Relaxed structures: P42/nmc HfO2(100) on F-43m BN(110)

1 cell of HfO2(100) on 2 of BN(110), with [010] along [001]; the film is strained by +1.3% and −0.9% in the plane and −0.4% along its normal. The learned potential PET-MAD placed the film on the substrate, for up to three pairs of terminations. DFT then relaxed up to 6 Å on each side of the interface, with the rest of the substrate held and the rest of the film rigid, and the same atoms of each slab alone.

The strained slab of P42/nmc HfO2(100) alone (11 Hf and 22 O atoms), relaxed in r2SCAN+rVV10:
33
Lattice="0 3.6106 0 -5.1061 0 0 0 0 32" pbc="T T F"
O -0.505 0.444 7.016
O -3.197 0.444 7.063
Hf -4.486 2.25 7.33
Hf -1.881 0.444 8.607
O -3.216 2.25 8.868
O -0.706 2.249 8.857
O -2.499 0.445 10.628
O -5.036 0.443 10.779
Hf -4.099 2.247 10.771
Hf -1.479 0.443 12.449
O -3.008 2.25 12.449
O -0.463 2.249 12.45
O -5.061 0.439 14.225
O -2.516 0.435 14.225
Hf -4.044 2.245 14.225
Hf -1.479 0.443 16
O -3.008 2.25 16
O -0.463 2.249 16.001
O -5.061 0.439 17.776
O -2.516 0.435 17.775
Hf -4.044 2.245 17.776
Hf -1.479 0.443 19.551
O -3.008 2.25 19.55
O -0.463 2.249 19.552
O -5.027 0.444 21.219
Hf -4.096 2.251 21.226
O -2.489 0.443 21.377
O -3.225 2.249 23.133
O -0.713 2.249 23.158
Hf -1.883 0.443 23.402
Hf -4.486 2.25 24.683
O -3.194 0.443 24.947
O -0.5 0.444 25.003
